Relaxed surfaces of Ba2Au7In12 (P-6)

Miller indices refer to the conventional cell with roughly a = 11.5 Å, c = 4.6 Å. A slab's termination, or an adsorbate's site, needn't be the most stable one. Unless it was free, the lattice is the bulk crystal's, which may come from another functional.

A (0001) slab (21 Au, 6 Ba and 36 In atoms), relaxed in r2SCAN with the first 21 atoms held:
63
Lattice="11.3896 0 0 -5.6948 9.8637 0 0 0 27.0609" pbc="T T F"
Au 2.737 0.326 12.404
In 5.532 1.052 12.404
Au 9.739 2.207 12.404
In 1.102 2.752 12.404
In 7.712 4.265 12.404
In 3.84 4.547 12.404
Ba 0 6.576 12.404
Au 4.609 7.331 12.404
In -3.863 7.533 12.404
In 2.76 9.442 12.404
Ba 0 0 14.657
In 8.031 1.787 14.657
In 3.226 2.015 14.657
Au 5.695 3.288 14.657
In -1.019 3.875 14.657
Au 1.756 4.454 14.657
Au -2.715 6.116 14.657
In 5.827 6.062 14.657
In 2.848 7.044 14.657
In -1.83 8.808 14.657
Au 0.959 9.157 14.657
In 1.119 2.661 7.603
In -3.95 7.564 7.603
In 2.831 9.502 7.603
Ba 0 6.576 7.88
Au 2.681 0.336 8.049
In 5.521 1.267 8.029
Au 9.758 2.154 8.049
In 7.532 4.148 8.029
In 4.031 4.449 8.029
Au 4.645 7.374 8.049
Au 1.655 4.431 10
Au -2.685 6.215 10
Au 1.03 9.081 10
Ba 0 0 10.128
In 7.974 1.719 10.187
In 3.196 2.099 10.187
In -1.073 3.92 10.156
In 5.914 6.046 10.187
In 2.836 6.974 10.156
In -1.763 8.833 10.156
Au 5.695 3.288 10.564
In 5.487 0.921 16.806
In 7.849 4.291 16.806
In 3.749 4.652 16.806
In 1.086 2.683 16.926
Ba 0 6.576 16.921
In -3.914 7.582 16.926
In 2.828 9.462 16.926
Au 2.705 0.344 16.977
Au 9.739 2.171 16.977
Au 4.64 7.349 16.977
Au 5.695 3.288 18.342
Au 1.744 4.49 18.934
Au -2.679 6.108 18.934
Au 0.935 9.129 18.934
Ba 0 0 19.248
In -1.034 3.865 19.348
In 2.865 7.036 19.348
In -1.831 8.827 19.348
In 7.872 1.849 19.38
In 3.36 2.122 19.38
In 5.853 5.893 19.38

A (21-31) slab (28 Au, 8 Ba and 48 In atoms), relaxed in r2SCAN with the first 40 atoms held:
84
Lattice="12.248 0 0 -1.9826 14.3858 0 0 0 26.2613" pbc="T T F"
Au 5.296 0.73 10.978
Au 9.723 4.92 11.041
In 0.197 0.067 11.091
Au 1.633 2.584 11.123
In 8 2.384 11.195
In 2.333 12.102 11.211
Ba 0.828 6.033 11.457
In 5.052 10.309 11.546
In 5.486 13.461 11.482
In 9.484 7.724 11.734
In -0.045 9.578 11.729
In 7.075 5.646 11.798
In 4.305 7.116 11.834
Ba 8.609 11.337 11.936
In 4.399 3.614 11.966
Au 9.885 0.431 12.182
In 11.301 2.93 12.244
Au -0.266 12.352 12.444
In 3 0.518 12.527
Au 6.771 8.366 12.617
Au 4.205 12.12 13.644
Au 6.952 3.779 13.85
Au -0.868 7.969 13.913
In 1.853 3.116 13.963
Au 3.289 5.633 13.995
In 5.973 0.765 14.083
In 9.657 5.433 14.067
Ba 2.485 9.082 14.329
In 9.125 2.124 14.354
In 6.708 13.358 14.418
In -1.107 10.773 14.606
In 1.612 12.627 14.601
In 8.731 8.695 14.67
In 5.962 10.165 14.706
Ba 0 0 14.808
In 6.056 6.663 14.838
Au 11.541 3.48 15.054
In 0.709 5.979 15.116
Au 3.373 1.016 15.316
In 4.657 3.567 15.399
In 8.757 11.352 8.141
Au 0.774 6.106 8.26
In 3.721 10.409 8.424
In 4.283 13.893 8.398
In 2.437 0.681 8.5
Au 7.843 1.889 8.451
In 3.4 7.223 8.481
Au 1.902 12.577 8.507
Au 10.157 13.772 8.46
Ba 11.275 2.889 8.595
In 0.754 8.933 8.568
In 5.148 2.547 8.745
In 7.754 4.663 8.728
In 10.297 6.545 8.718
In 2.552 4.003 8.852
Ba 6.876 8.267 8.977
In 7.504 14.148 9.097
Au 6.155 11.674 9.275
In -0.538 11.67 9.358
Au 10.238 9.256 9.475
Au 5.059 5.298 9.716
Au 2.577 9.128 10.889
Au 8.458 11.43 15.393
Au 8.623 6.532 16.468
Au 7.887 0.849 16.592
Au 0.718 11.121 16.813
In 7.743 3.81 16.875
Au 4.827 8.788 16.885
In 3.444 6.338 17.017
In 10.919 8.441 17.08
Ba 4.124 12.244 17.201
In 10.431 2.05 17.402
In 10.782 5.031 17.578
In 0.697 13.855 17.616
In 5.309 1.46 17.702
Ba 1.735 3.128 17.745
In 10.276 11.449 17.731
In 7.597 13.215 17.723
Au 0.759 6.718 17.754
In 7.451 9.87 17.752
Au 5.172 4.333 17.963
Au 10.215 14.301 17.992
In 2.149 9.077 18.061
In 6.483 6.815 18.252

A (20-21) slab (28 Au, 8 Ba and 48 In atoms), relaxed in r2SCAN with the first 31 atoms held:
84
Lattice="11.3896 0 0 5.6948 13.3585 0 0 0 28.8632" pbc="T T F"
In 8.455 1.208 12.22
In 3.226 4.525 12.24
In 3.84 7.914 12.195
In 14.238 11.277 12.174
In 8.031 4.357 12.394
In 7.712 7.706 12.385
In 5.827 10.552 12.836
Au 8.674 10.591 12.8
In 12.492 6.588 13.406
In 7.527 13.156 13.507
Ba 11.39 3.038 13.599
Au 15.999 13.007 13.644
Au 9.739 6.186 13.773
Au 13.146 9.364 13.921
Au 6.654 2.516 14.075
Ba 11.39 12.45 14.153
In 3.865 2.258 14.31
In 10.371 8.937 14.311
In 5.532 5.333 14.552
Au 5.695 8.503 14.707
Au 2.737 4.797 15.042
In 8.543 0.956 15.5
In 8.455 4.245 15.546
In 15.23 10.951 15.521
In 3.226 7.563 15.566
In 8.031 7.395 15.72
In 7.712 10.743 15.711
Au 2.979 0.27 16.126
In 0.132 0.231 16.162
In 12.492 9.626 16.732
In 1.832 2.836 16.833
In 11.285 13.086 8.059
In 3.047 1.664 8.602
Au 8.686 12.177 8.645
Au 5.682 2.598 8.671
In 8.186 1.368 8.822
In 13.96 11.489 8.917
In 14.163 8.335 8.965
In 4.029 4.875 9.143
In 5.642 7.464 9.153
In 7.432 4.713 9.256
Au 8.359 7.357 9.677
In 7.452 10.003 9.807
In 12.468 3.485 9.89
Ba 5.717 13.315 10.082
Au 4.656 10.035 10.331
Au 9.737 3.081 10.441
Au 13.124 6.236 10.564
Ba 11.156 9.375 10.649
In 10.377 5.815 10.767
Au 12.303 12.859 10.891
In 9.538 12.664 11.148
In 5.505 2.148 11.421
Au 2.655 1.803 11.689
Au 5.694 5.788 11.712
Ba 11.42 6.093 16.911
Au 10.332 2.7 16.961
Au 9.684 9.231 17.177
Au 13.199 12.329 17.215
Ba 5.686 2.188 17.375
Au 6.666 5.602 17.433
In 10.4 11.947 17.56
In 3.839 5.357 17.699
In 5.463 8.384 17.696
Au 5.689 11.275 17.788
Au 14.04 7.912 18.341
In 9.6 0.524 18.861
In 8.649 4.035 18.859
In 1.937 0.415 18.995
In 8.537 7.259 19.01
In 14.727 10.72 19.284
In 7.909 10.439 19.379
Au 2.939 3.315 19.463
In 11.501 2.948 19.727
Au 10.651 5.659 20.009
Au 7.356 1.965 20.125
Au 9.739 12.349 20.195
In 12.518 12.616 20.2
Ba 11.411 9.153 20.294
In 13.379 5.873 20.363
Au 6.362 8.323 20.377
Ba 5.735 5.11 20.771
In 4.618 1.579 20.916
In 3.715 8.249 21.038

A (10-11) slab (21 Au, 6 Ba and 36 In atoms), relaxed in r2SCAN with the first 25 atoms held:
63
Lattice="11.3896 0 0 5.6948 10.8435 0 0 0 27.9321" pbc="T T F"
Ba 0 0 11.837
In 3.84 5.071 11.997
In 7.712 4.815 12.115
Au 12.349 10.201 12.131
In 9.56 9.883 12.276
In 12.492 3.439 12.743
Au 9.739 2.943 12.969
In 14.238 8.279 13.009
In 5.532 1.893 13.449
In 5.827 7.385 13.417
Au 8.674 7.434 13.394
Au 2.737 1.232 13.751
In 8.455 0.552 14.061
Au 13.146 5.923 14.084
In 10.371 5.396 14.325
Au 5.695 4.862 14.569
Au 15.999 9.475 14.938
In 7.527 9.659 14.854
In 3.226 3.704 15.098
In 8.031 3.496 15.193
Ba 11.39 8.788 15.252
Ba 11.39 1.871 15.935
In 3.84 6.943 16.095
Au 6.654 1.229 16.228
In 7.712 6.686 16.212
In 4.079 2.916 8.166
In 9.491 7.956 8.229
In 7.453 2.97 8.262
Au 12.229 8.395 8.45
In 1.244 1.363 8.471
In 14.1 6.282 8.809
In 5.653 5.537 9.039
Au 9.901 1.137 9.059
In 5.628 0.133 9.337
Au 8.453 5.589 9.417
In 14.398 9.558 9.638
Au 8.533 10.198 9.66
In 10.393 3.675 9.914
Au 13.134 3.965 10.019
In 7.324 7.855 10.587
Au 4.511 7.553 10.823
Au 5.687 3.2 10.899
In 3.239 1.814 11.026
In 8.012 1.609 11.11
Ba 11.383 6.876 11.199
In 3.82 0.945 16.369
In 12.512 5.31 16.819
Au 9.754 4.845 17.023
In 14.298 10.152 17.189
In 5.505 3.665 17.496
Au 8.664 9.338 17.505
In 5.844 9.129 17.826
Au 2.719 3.12 17.92
Au 5.677 6.389 18.148
Au 13.001 7.814 18.051
In 8.395 2.553 18.311
In 10.245 7.267 18.587
Au 10.498 0.73 18.781
In 1.939 0.686 19.125
Ba 11.341 10.784 19.183
In 3.237 5.703 19.257
In 7.906 5.363 19.443
Ba 11.381 3.92 19.873

A (12-31) slab (28 Au, 8 Ba and 48 In atoms), relaxed in r2SCAN with the first 36 atoms held:
84
Lattice="12.248 0 0 1.9826 14.3858 0 0 0 27.01" pbc="T T F"
Au 12.429 3.552 11.363
Au 2.006 7.813 11.424
Ba 0 0 11.497
In 10.469 5.62 11.568
In 4.586 8.952 11.702
In 1.786 10.679 11.786
Ba 4.467 5.303 11.975
Au 4.346 11.79 12.083
In 11.23 12.141 12.15
Au 4.404 1.752 12.177
In 8.258 13.708 12.304
In 11.488 8.716 12.402
Au 8.875 0.568 12.48
Au 8.935 10.607 12.454
In 6.997 2.738 12.626
In 0.99 5.744 13.034
In 1.9 2.599 13.366
In 8.06 5.681 13.646
In 5.105 14.06 13.644
Au 6.164 7.87 13.761
In 6.23 10.922 14.092
Au 10.773 6.601 14.235
Au 12.598 10.862 14.296
Ba 10.591 3.049 14.369
In 8.812 8.669 14.44
In 2.93 12.002 14.574
In 12.377 13.728 14.658
Ba 2.811 8.352 14.847
Au 0.707 0.453 14.955
In 7.591 0.804 15.022
Au 2.747 4.801 15.049
In 4.619 2.371 15.176
In 9.831 11.765 15.274
Au 7.278 13.656 15.326
Au 7.218 3.617 15.352
In 5.341 5.787 15.498
In 13.304 13.883 7.831
In 9.205 4.629 8.237
Au 9.797 1.844 8.283
In 12.31 2.973 8.348
In 8.637 8.087 8.433
In 6.367 5.778 8.635
In 3.395 7.633 8.642
Ba 3.599 11.222 8.612
Au 1.519 0.469 8.676
Au 3.768 4.835 8.848
Au 10.954 6.714 8.966
Ba 6.238 2.171 9.094
In 12.743 8.91 9.087
Au 5.978 8.467 9.337
In 9.856 10.683 9.514
In 10.75 13.954 9.502
In 1.159 5.645 9.574
Au 12.566 11.731 9.562
Au 8.151 13.118 9.552
In 2.66 2.61 10.096
In 5.551 13.862 10.352
In 6.753 10.925 10.53
In 9.766 2.661 10.892
Au 7.805 4.842 10.929
In 7.871 7.886 11.428
In 11.549 8.853 15.913
In 12.443 5.706 16.326
In 6.361 8.751 16.686
Au 4.543 10.967 16.685
In 1.669 2.721 16.852
Au 9.024 9.604 17.082
In 4.467 13.815 17.2
Au 11.028 14.071 17.164
Ba 8.855 6.121 17.399
Au 11.241 3.467 17.482
In 7.117 11.762 17.517
In 11.637 0.698 17.617
In 8.622 2.485 17.675
Ba 13.534 11.526 17.746
Au 4.043 1.69 17.811
Au 1.159 7.926 17.852
In 2.79 5.483 18.005
In 6.318 0.16 18.064
Au 5.341 6.556 18.115
In 5.894 3.771 18.153
In 3.744 8.822 18.487
In 9.996 11.85 18.641
In 11.036 8.973 19.027

A (11-21) slab (21 Au, 6 Ba and 36 In atoms), relaxed in r2SCAN with the first 25 atoms held:
63
Lattice="12.248 0 0 -3.6391 11.6948 0 0 0 26.3991" pbc="T T F"
In 4.399 4.201 11.332
In -0.947 3.469 11.433
Ba 0.828 6.671 11.433
Au 2.549 9.784 11.515
In 7.075 6.212 11.668
In 4.305 7.629 12.064
In 9.484 8.242 12.117
In -0.045 10.041 12.567
In 5.052 10.794 12.569
In 5.973 0.92 12.684
In 1.853 3.228 13.145
Au 6.771 8.648 13.13
Ba 0 0 13.199
Au 6.952 3.898 13.199
In 9.125 2.17 13.281
In 9.657 5.449 13.815
Au 3.289 5.66 13.794
Au 3.373 0.86 13.942
Au -0.707 3.313 14.292
Au -0.868 7.945 14.289
In 4.657 3.312 14.649
In 6.056 6.452 14.865
Au 7.844 0.34 15.048
In 0.709 5.72 14.966
Ba 2.485 8.922 14.966
In 5.37 3.859 8.094
Ba -0.958 4.409 8.075
Au 0.767 7.487 8.35
In 2.678 5.356 8.477
In 7.751 5.847 8.538
In -1.978 7.846 8.935
In 3.391 8.586 8.853
In 0.683 10.209 9.309
In 0.183 1.011 9.434
In 3.887 11.604 9.539
Au 5.074 6.461 9.635
Ba 6.923 9.457 9.588
Au 5.557 1.841 10.053
Au 1.598 3.41 10.223
In 8.014 3.231 10.343
Au -2.027 10.332 10.303
Au 9.892 1.054 10.701
In 3.013 1.041 10.857
Au 9.738 5.691 10.854
In 8.737 8.399 15.15
In -1.127 10.546 15.697
In 5.893 9.948 15.831
In 7.689 3.132 16.105
In 10.369 1.426 16.245
Au 8.514 5.857 16.376
Au 8.447 10.925 16.429
In 5.468 0.556 16.579
In 3.43 5.435 16.849
Ba 1.69 2.267 16.873
In 10.71 4.266 17.104
Au 4.948 7.728 17.241
Au 5.107 3.216 17.344
In -1.281 7.711 17.491
Au 0.754 9.83 17.55
Au 0.76 5.724 17.715
In 7.769 8.314 18.128
In 6.447 5.467 18.337
In 2.397 7.862 18.554
